Relaxed structures from a DFT study of an extra H atom in amorphous Pd78Cu6Si16

They can include metastable forms, forms that only their symmetry keeps from distorting, and reference structures, such as a clean host or a free molecule. Many lattices were held, and may come from another functional. Learned potentials proposed many of the starting structures, and made any amorphous part.

A cell of the glass with one added H atom (6 Cu, 1 H, 78 Pd and 16 Si atoms), relaxed in r2SCAN:
101
Lattice="11.3755 0.1735 0.0147 0.173 11.4315 0.0207 0.0142 0.0204 11.3051" pbc="T T T"
Pd 2.924 4.551 0.271
Si 5.866 1.511 0.444
Pd 9.959 4.576 0.359
Pd 1.687 8.925 0.368
Pd 9.752 11.44 0.366
Pd 0.785 6.255 0.674
Pd 0.838 0.486 0.755
Si 3.123 10.971 0.804
Pd 5.634 3.78 0.852
Pd 3.441 1.95 0.997
Pd 0.914 3.232 1.255
Pd 3.502 6.88 1.299
Pd 10.607 8.777 1.458
Pd 9.94 2.286 1.847
Pd 5.386 11.063 1.782
Pd 8.538 6.901 1.907
Cu 5.682 8.414 1.894
Pd 7.981 9.746 1.892
Cu 6.046 6.026 2.037
Pd 7.612 1.067 2.182
Pd 8.036 4.189 2.288
Pd 3.353 9.256 2.458
Si 10.102 11.32 2.657
Pd 10.806 5.204 2.781
Pd 3.744 4.563 2.887
Pd 0.811 10.154 2.943
Pd 5.357 2.145 3.11
Si 2.304 2.745 3.083
Pd 1.401 7.273 3.127
Pd 2.891 0.43 3.204
Si 10.333 7.387 3.382
Pd 0.382 1.431 3.59
Pd 4.335 7.122 3.949
Pd 7.051 8.014 3.971
Si 7.629 2.733 4.097
Si 4.97 9.424 4.168
Pd 9.578 9.506 4.187
Pd 6.851 10.799 4.183
Pd 6.109 4.546 4.267
H 6.383 6.38 4.443
Pd 9.877 3.386 4.537
Pd 9.025 0.813 4.603
Pd 1.409 4.463 4.556
Pd 8.797 5.885 4.571
Pd 2.453 9.231 5.005
Pd 3.57 2.543 5.095
Si 2.191 6.725 5.279
Pd 11.298 7.612 5.535
Pd 0.215 10.836 5.494
Pd 4.359 11.278 5.507
Pd 6.283 1.633 5.652
Pd 3.867 5.128 5.715
Pd 1.131 1.943 6.084
Pd 6.488 6.411 6.245
Pd 8.567 8.187 6.287
Pd 5.995 9.163 6.325
Pd 7.815 3.798 6.558
Si 2.258 11.136 6.638
Pd 11.045 4.738 6.652
Pd 7.958 10.994 6.736
Pd 3.815 7.657 6.752
Pd 9.837 1.959 6.946
Si 8.912 5.893 6.913
Cu 5.193 3.36 7.105
Cu 10.233 9.92 7.285
Pd 2.487 3.738 7.636
Pd 1.572 6.278 7.629
Pd 1.325 9.056 7.606
Pd 3.531 1.316 7.698
Pd 10.42 7.399 8.107
Pd 3.872 10.061 8.127
Pd 0.386 0.284 8.239
Si 0.306 2.786 8.203
Pd 4.854 5.594 8.168
Pd 6.327 1.385 8.428
Si 6.226 10.475 8.444
Si 8.441 2.481 8.755
Pd 7.636 6.492 8.799
Pd 5.628 8.177 8.83
Pd 8.243 9.132 8.842
Pd 9.517 4.551 8.937
Pd 9.017 0.258 9.005
Pd 6.764 4.02 9.243
Si 2.989 5.25 9.418
Pd 2.971 7.643 9.548
Pd 4.356 3.158 9.721
Pd 0.705 4.629 9.802
Pd 1.88 2.034 9.924
Si 0.653 7.289 9.864
Pd 11.051 9.677 9.863
Cu 2.147 10.709 9.915
Pd 4.344 0.434 10.19
Pd 10.547 2.28 10.241
Pd 5.182 6.08 10.718
Pd 9.724 7.094 10.676
Pd 7.079 10.963 10.713
Pd 7.961 2.524 11.148
Pd 4.461 9.242 11.087
Si 8.958 9.322 11.084
Cu 7.614 5.395 11.248
Pd 7.028 7.998 11.155

A cell of the glass after its guest was taken out (6 Cu, 78 Pd and 16 Si atoms), relaxed in r2SCAN:
100
Lattice="11.3755 0.1735 0.0147 0.173 11.4315 0.0207 0.0142 0.0204 11.3051" pbc="T T T"
Pd 2.921 4.552 0.272
Si 5.868 1.51 0.441
Pd 9.964 4.58 0.357
Pd 1.691 8.928 0.372
Pd 9.749 11.44 0.368
Pd 0.789 6.261 0.667
Pd 0.84 0.489 0.755
Pd 5.639 3.783 0.845
Si 3.125 10.968 0.81
Pd 3.442 1.95 0.994
Pd 0.914 3.238 1.266
Pd 3.501 6.882 1.31
Pd 10.609 8.777 1.469
Pd 9.939 2.284 1.848
Pd 5.387 11.062 1.781
Pd 8.523 6.913 1.907
Cu 5.684 8.41 1.904
Pd 7.984 9.747 1.898
Cu 6.05 6.028 2.062
Pd 7.604 1.072 2.185
Pd 8.043 4.192 2.284
Pd 3.352 9.257 2.47
Si 10.101 11.322 2.66
Pd 10.796 5.225 2.786
Pd 3.769 4.568 2.894
Pd 0.813 10.164 2.95
Pd 5.358 2.165 3.106
Si 2.322 2.752 3.081
Pd 1.381 7.282 3.125
Pd 2.896 0.435 3.207
Si 10.304 7.398 3.404
Pd 0.388 1.445 3.589
Pd 4.346 7.109 3.949
Pd 7.046 8.01 3.978
Si 7.608 2.749 4.107
Si 4.986 9.393 4.177
Pd 9.568 9.521 4.201
Pd 6.845 10.799 4.185
Pd 6.149 4.588 4.269
Pd 9.873 3.393 4.532
Pd 9.021 0.828 4.6
Pd 1.416 4.464 4.554
Pd 8.751 5.877 4.556
Pd 2.443 9.225 5.012
Pd 3.573 2.531 5.1
Si 2.202 6.715 5.265
Pd 11.308 7.634 5.537
Pd 0.209 10.846 5.496
Pd 4.356 11.256 5.508
Pd 6.271 1.619 5.65
Pd 3.897 5.123 5.703
Pd 1.128 1.945 6.088
Pd 6.471 6.412 6.207
Pd 8.562 8.166 6.279
Pd 6.013 9.153 6.331
Pd 7.795 3.79 6.557
Pd 11.04 4.745 6.643
Si 2.255 11.13 6.638
Pd 3.826 7.655 6.74
Pd 7.97 10.992 6.732
Pd 9.832 1.97 6.948
Si 8.889 5.88 6.9
Cu 5.19 3.349 7.11
Cu 10.235 9.898 7.28
Pd 2.494 3.741 7.628
Pd 1.582 6.278 7.616
Pd 1.328 9.054 7.615
Pd 3.521 1.307 7.7
Pd 10.417 7.378 8.101
Pd 3.876 10.057 8.131
Pd 0.383 0.285 8.24
Si 0.306 2.793 8.2
Pd 4.864 5.596 8.159
Pd 6.326 1.378 8.425
Si 6.233 10.469 8.439
Si 8.438 2.471 8.765
Pd 7.637 6.489 8.794
Pd 5.628 8.176 8.833
Pd 8.25 9.125 8.841
Pd 9.516 4.544 8.929
Pd 9.021 0.249 9.001
Pd 6.765 4.017 9.243
Si 2.999 5.247 9.415
Pd 2.969 7.643 9.546
Pd 4.356 3.155 9.72
Pd 0.708 4.639 9.793
Pd 1.877 2.04 9.922
Si 0.651 7.289 9.855
Pd 11.051 9.674 9.868
Cu 2.148 10.71 9.914
Pd 4.343 0.432 10.191
Pd 10.547 2.28 10.24
Pd 5.176 6.08 10.718
Pd 9.722 7.093 10.675
Pd 7.079 10.957 10.708
Pd 4.461 9.238 11.093
Si 8.958 9.322 11.09
Pd 7.965 2.528 11.153
Cu 7.614 5.401 11.248
Pd 7.025 8.001 11.155

A cell of the glass with one added H atom (6 Cu, 1 H, 78 Pd and 16 Si atoms), relaxed in r2SCAN:
101
Lattice="11.3929 0.033 0.0257 0.0344 11.1574 -0.1438 0.0263 -0.1429 11.5347" pbc="T T T"
Si 4.003 10.518 -0.048
Pd 9.113 7.12 0.102
Pd 2.105 9.081 0.111
Pd 9.836 0.355 0.266
Pd 2.841 1.643 0.4
Pd 4.731 5.257 0.639
Pd 9.083 3.28 0.652
Si 7.446 1.574 0.935
Pd 4.72 8.303 0.898
Pd 0.449 6.968 1.026
Pd 6.048 10.86 1.035
Pd 0.833 11.125 1.374
Pd 5.174 2.413 1.475
Pd 7.292 5.353 1.51
Cu 7.353 8.015 1.742
Pd 0.094 4.197 1.768
Pd 9.986 9.018 1.908
Pd 2.827 4.041 2.109
Pd 2.897 6.747 2.174
Pd 3.55 10.897 2.26
Si 1.503 2.111 2.37
Pd 10.428 1.776 2.521
Pd 8.297 0.019 2.567
Pd 9.675 6.22 2.622
Pd 7.548 2.931 2.927
Si 5.297 4.322 2.864
Pd 1.397 9.067 2.94
Si 3.828 8.655 3.184
Pd 5.49 6.667 3.267
Pd 5.99 9.472 3.338
Si 9.656 3.996 3.415
Pd 0.945 5.802 3.657
H 9.636 9.012 3.741
Pd 5.952 0.941 3.779
Pd 3.549 2.168 3.828
Pd 10.383 10.623 4.114
Pd 1.394 0.582 4.231
Pd 0.467 3.179 4.339
Pd 7.668 5.323 4.293
Pd 8.115 8.06 4.261
Pd 10.858 7.89 4.476
Pd 3.523 5.035 4.687
Pd 9.315 2.027 4.925
Pd 2.494 7.624 4.89
Pd 3.543 10.235 4.948
Pd 5.745 3.488 5.053
Pd 7.803 10.684 5.192
Pd 10.234 5.328 5.39
Pd 5.177 8.138 5.576
Cu 0.873 9.623 5.641
Si 1.315 4.967 5.836
Si 7.122 1.718 5.893
Pd 4.738 1.242 6.157
Pd 2.379 2.842 6.225
Cu 5.83 5.697 6.215
Cu 11.169 0.716 6.3
Si 7.259 8.733 6.448
Pd 8.114 3.825 6.617
Pd 8.185 6.639 6.688
Pd 9.733 9.229 6.717
Pd 0.652 7.125 6.857
Pd 10.934 3.2 7.01
Si 2.743 8.844 6.967
Pd 2.138 0.328 7.134
Pd 3.463 6.483 7.083
Pd 8.909 1.066 7.456
Pd 4.427 3.846 7.646
Pd 4.597 10.166 7.588
Pd 5.852 7.528 8.112
Pd 7.19 10.352 8.079
Pd 6.479 2.173 8.195
Pd 1.666 4.786 8.162
Pd 10.098 5.592 8.292
Pd 0.778 9.533 8.347
Si 4.137 1.476 8.354
Si 10.542 7.879 8.607
Pd 6.918 5.027 8.703
Pd 11.192 1.096 8.876
Pd 8.337 7.983 9.117
Cu 9.587 10.317 9.12
Pd 2.188 2.393 9.235
Pd 3.348 8.262 9.233
Pd 9.043 3.216 9.255
Si 11.408 3.5 9.29
Pd 4.199 5.724 9.579
Pd 2.774 10.929 9.61
Pd 1.035 6.826 9.754
Pd 5.702 9.347 10.133
Pd 7.92 0.931 10.207
Pd 5.243 0.905 10.349
Cu 4.24 3.276 10.341
Si 0.605 10.944 10.539
Si 8.249 5.038 10.697
Pd 6.52 6.764 10.801
Pd 10.871 8.89 10.815
Pd 6.658 3.312 10.919
Pd 10.699 4.965 10.923
Pd 2.03 4.52 11.108
Pd 0.286 2.196 11.34
Si 2.941 6.693 11.329
Pd 8.099 9.47 11.372

A cell of the glass after its guest was taken out (6 Cu, 78 Pd and 16 Si atoms), relaxed in r2SCAN:
100
Lattice="11.3929 0.033 0.0257 0.0344 11.1574 -0.1438 0.0263 -0.1429 11.5347" pbc="T T T"
Si 4.008 10.514 -0.048
Pd 9.124 7.114 0.107
Pd 2.111 9.079 0.114
Pd 9.824 0.355 0.268
Pd 2.834 1.642 0.403
Pd 4.731 5.262 0.638
Pd 9.083 3.278 0.654
Si 7.452 1.568 0.938
Pd 4.737 8.312 0.91
Pd 0.458 6.959 1.024
Pd 6.049 10.863 1.051
Pd 0.826 11.118 1.368
Pd 5.172 2.416 1.472
Pd 7.294 5.35 1.506
Pd 0.087 4.187 1.767
Cu 7.383 8 1.778
Pd 9.994 8.985 1.954
Pd 2.823 4.041 2.112
Pd 2.905 6.754 2.178
Pd 3.552 10.888 2.261
Si 1.498 2.105 2.369
Pd 8.338 11.141 2.435
Pd 10.426 1.763 2.525
Pd 9.679 6.23 2.623
Pd 7.542 2.943 2.925
Si 5.291 4.324 2.86
Pd 1.395 9.069 2.94
Si 3.847 8.657 3.196
Pd 5.489 6.668 3.272
Si 9.651 3.993 3.422
Pd 6.019 9.468 3.369
Pd 0.942 5.804 3.651
Pd 5.956 0.946 3.784
Pd 3.535 2.155 3.826
Pd 10.373 10.555 4.111
Pd 1.364 0.574 4.221
Pd 8.22 8.122 4.24
Pd 0.465 3.185 4.337
Pd 7.674 5.358 4.291
Pd 10.87 7.904 4.444
Pd 3.515 5.036 4.685
Pd 9.304 2.003 4.916
Pd 2.489 7.624 4.886
Pd 3.526 10.245 4.949
Pd 5.743 3.503 5.045
Pd 7.821 10.699 5.186
Pd 10.236 5.34 5.387
Pd 5.145 8.141 5.586
Cu 0.869 9.616 5.646
Si 1.314 4.968 5.837
Si 7.112 1.728 5.896
Pd 4.727 1.258 6.157
Pd 2.373 2.846 6.229
Cu 5.83 5.704 6.222
Cu 11.139 0.689 6.287
Si 7.254 8.733 6.383
Pd 8.115 3.832 6.604
Pd 8.194 6.659 6.678
Pd 9.737 9.223 6.7
Pd 0.632 7.13 6.843
Pd 10.923 3.192 6.995
Si 2.742 8.845 6.97
Pd 2.12 0.332 7.138
Pd 3.452 6.483 7.087
Pd 8.896 1.068 7.462
Pd 4.425 3.853 7.645
Pd 4.593 10.177 7.587
Pd 7.194 10.324 8.05
Pd 5.86 7.546 8.108
Pd 6.471 2.179 8.196
Pd 1.649 4.79 8.165
Pd 10.09 5.588 8.293
Si 4.133 1.477 8.358
Pd 0.781 9.521 8.36
Si 10.543 7.876 8.616
Pd 6.935 5.046 8.695
Pd 11.192 1.088 8.863
Pd 8.343 7.979 9.128
Cu 9.584 10.309 9.118
Pd 2.184 2.398 9.235
Pd 3.36 8.268 9.239
Pd 9.036 3.208 9.253
Si 11.397 3.488 9.275
Pd 4.211 5.728 9.575
Pd 2.774 10.932 9.612
Pd 1.038 6.834 9.757
Pd 5.718 9.361 10.135
Pd 7.905 0.913 10.201
Cu 4.236 3.28 10.348
Pd 5.236 0.912 10.36
Si 0.599 10.948 10.535
Si 8.252 5.04 10.694
Pd 6.527 6.769 10.806
Pd 10.868 8.898 10.834
Pd 6.661 3.314 10.913
Pd 10.705 4.956 10.916
Pd 2.034 4.531 11.112
Pd 0.28 2.192 11.33
Si 2.958 6.698 11.331
Pd 8.098 9.454 11.404

A cell of the glass after its guest was taken out (6 Cu, 78 Pd and 16 Si atoms), relaxed in r2SCAN:
100
Lattice="11.3929 0.033 0.0257 0.0344 11.1574 -0.1438 0.0263 -0.1429 11.5347" pbc="T T T"
Si 4.012 10.511 -0.06
Pd 9.132 7.103 0.106
Pd 2.105 9.092 0.126
Pd 9.813 0.365 0.254
Pd 2.836 1.636 0.422
Pd 9.085 3.279 0.641
Pd 4.739 5.28 0.649
Si 7.466 1.571 0.936
Pd 4.744 8.327 0.909
Pd 0.465 6.955 1.015
Pd 6.051 10.877 1.046
Pd 0.812 11.131 1.385
Pd 5.184 2.425 1.469
Pd 7.303 5.341 1.503
Pd 0.087 4.181 1.761
Cu 7.392 7.98 1.784
Pd 10.017 8.981 1.94
Pd 2.829 4.051 2.114
Pd 2.909 6.772 2.177
Pd 3.554 10.873 2.259
Si 1.497 2.117 2.38
Pd 8.349 11.134 2.426
Pd 10.41 1.775 2.523
Pd 9.687 6.221 2.618
Pd 7.555 2.942 2.928
Si 5.297 4.322 2.869
Pd 1.413 9.087 2.946
Si 3.867 8.654 3.219
Pd 5.503 6.667 3.266
Si 9.656 3.997 3.442
Pd 6.038 9.463 3.373
Pd 0.95 5.792 3.636
Pd 5.967 0.946 3.778
Pd 3.544 2.15 3.814
Pd 10.392 10.547 4.085
Pd 1.357 0.597 4.242
Pd 8.253 8.116 4.232
Pd 0.455 3.192 4.34
Pd 7.681 5.358 4.292
Pd 10.894 7.898 4.431
Pd 3.534 5.047 4.681
Pd 9.306 1.991 4.924
Pd 2.464 7.618 4.892
Pd 3.498 10.248 4.958
Pd 5.751 3.501 5.055
Pd 7.85 10.704 5.172
Pd 10.243 5.343 5.399
Pd 5.105 8.135 5.58
Cu 0.875 9.614 5.648
Si 1.331 4.986 5.828
Si 7.113 1.72 5.902
Pd 4.73 1.251 6.146
Pd 2.382 2.861 6.215
Cu 5.822 5.707 6.222
Cu 11.095 0.627 6.313
Si 7.234 8.722 6.319
Pd 8.118 3.829 6.605
Pd 8.187 6.661 6.682
Pd 9.742 9.211 6.692
Pd 0.621 7.125 6.848
Pd 10.921 3.164 6.994
Si 2.746 8.838 6.981
Pd 2.104 0.359 7.141
Pd 3.434 6.48 7.099
Pd 8.88 1.07 7.481
Pd 4.58 10.193 7.594
Pd 4.412 3.859 7.66
Pd 7.195 10.293 7.999
Pd 5.858 7.556 8.099
Pd 6.455 2.19 8.195
Pd 1.621 4.785 8.162
Si 4.112 1.482 8.338
Pd 10.074 5.575 8.293
Pd 0.78 9.519 8.349
Si 10.535 7.87 8.609
Pd 6.929 5.049 8.692
Pd 11.199 1.076 8.873
Pd 8.341 7.974 9.135
Cu 9.572 10.304 9.11
Pd 2.196 2.418 9.259
Pd 9.026 3.193 9.262
Si 11.384 3.468 9.271
Pd 3.38 8.282 9.261
Pd 4.219 5.735 9.582
Pd 2.751 10.939 9.616
Pd 1.051 6.849 9.745
Pd 5.749 9.383 10.127
Pd 7.864 0.877 10.192
Pd 5.202 0.928 10.347
Cu 4.226 3.296 10.396
Si 0.593 10.936 10.552
Si 8.254 5.04 10.683
Pd 6.529 6.776 10.81
Pd 10.862 8.892 10.823
Pd 6.663 3.308 10.907
Pd 10.714 4.954 10.906
Pd 2.031 4.557 11.123
Pd 0.287 2.189 11.334
Si 2.966 6.716 11.33
Pd 8.106 9.44 11.427

A cell of the glass with one added H atom (6 Cu, 1 H, 78 Pd and 16 Si atoms), relaxed in r2SCAN:
101
Lattice="11.4839 -0.0223 -0.1061 -0.0223 11.289 0.0804 -0.1062 0.0803 11.3217" pbc="T T T"
Pd 8.133 9.59 0.046
Cu 9.463 7.123 0.226
Pd 6.923 3.46 0.313
Pd 11.39 5.127 0.686
Pd 10.762 9.241 0.694
Si 9.218 2.625 0.833
Pd 7.492 0.743 0.934
Cu 1.113 7.494 1.015
Si 6.457 5.69 1.284
Pd 10.128 0.506 1.617
Pd 8.858 5.01 1.588
Pd 2.57 5.464 1.627
Pd 2.86 9.408 1.616
Si 1.552 3.333 1.741
Pd 5.884 9.773 1.849
Pd 4.797 4.031 1.993
Pd 7.644 7.584 2.049
Pd 1.308 0.744 2.123
Si 5.856 1.976 2.123
Pd 4.646 7.155 2.146
Pd 4.111 0.452 2.242
Pd 10.848 2.928 2.587
Pd 10.604 7.145 2.578
Cu 0.559 9.438 2.891
Pd 9.244 9.652 2.917
Pd 8.013 2.718 2.958
Pd 2.906 2.535 3.483
Pd 2.146 7.47 3.453
Pd 0.835 5.087 3.582
Pd 6.834 5.281 3.575
Pd 6.667 0.341 3.767
Si 7.006 9.261 3.831
Pd 3.95 9.599 4.084
Si 2.402 0.126 4.156
Pd 11.334 0.144 4.218
Pd 9.657 4.875 4.172
Pd 3.575 5.152 4.298
Pd 5.487 2.929 4.366
Pd 5.653 7.512 4.582
Pd 8.7 7.502 4.599
Si 10.583 9.182 4.895
H 8.183 0.805 4.961
Pd 9.606 1.969 5.054
Pd 0.78 2.887 5.106
Pd 11.419 6.94 5.217
Pd 1.427 9.389 5.285
Pd 4.345 0.756 5.413
Pd 8.57 10.277 5.492
Pd 7.671 3.679 5.674
Si 1.697 5.083 5.902
Cu 3.168 3.089 6.031
Pd 2.937 7.227 6.032
Pd 5.515 5.359 6.148
Pd 6.034 9.857 6.058
Si 8.669 5.664 6.184
Pd 7.103 1.131 6.364
Pd 1.791 0.677 6.484
Pd 10.792 4.468 6.642
Si 5.009 7.745 6.926
Si 11.335 2.113 6.986
Pd 7.427 7.517 6.983
Pd 3.556 9.788 6.963
Pd 10.537 11.194 6.992
Pd 10.037 8.451 7.146
Pd 5.358 2.894 7.185
Pd 9.185 2.342 7.777
Pd 3.226 4.939 7.834
Pd 0.908 6.482 7.805
Pd 1.046 9.396 7.938
Pd 5.133 0.301 8.213
Pd 7.34 4.47 8.185
Pd 9.42 6.096 8.411
Pd 8.014 10.779 8.354
Pd 3.183 2.087 8.603
Pd 5.496 6.301 8.696
Pd 5.984 9.036 8.734
Pd 0.977 3.611 8.781
Pd 3.272 7.891 8.927
Si 2.737 10.991 8.862
Pd 0.628 0.887 9.021
Pd 6.99 1.979 9.304
Cu 8.404 8.226 9.347
Pd 10.33 10.04 9.453
Cu 5.077 3.735 9.562
Si 11.205 5.227 9.653
Pd 11.184 7.566 9.864
Pd 9.291 3.869 10.097
Si 6.516 11.096 10.247
Pd 9.361 1.067 10.269
Pd 1.935 5.984 10.311
Pd 7.474 5.96 10.486
Pd 1.541 9.499 10.533
Pd 4.269 10.192 10.644
Pd 2.375 0.779 11.07
Pd 2.82 3.446 11.095
Pd 4.504 5.65 11.074
Pd 5.855 7.998 11.15
Si 0.024 0.092 11.245
Pd 4.938 1.566 11.152
Pd 0.085 2.552 11.291
Si 3.401 7.863 11.338
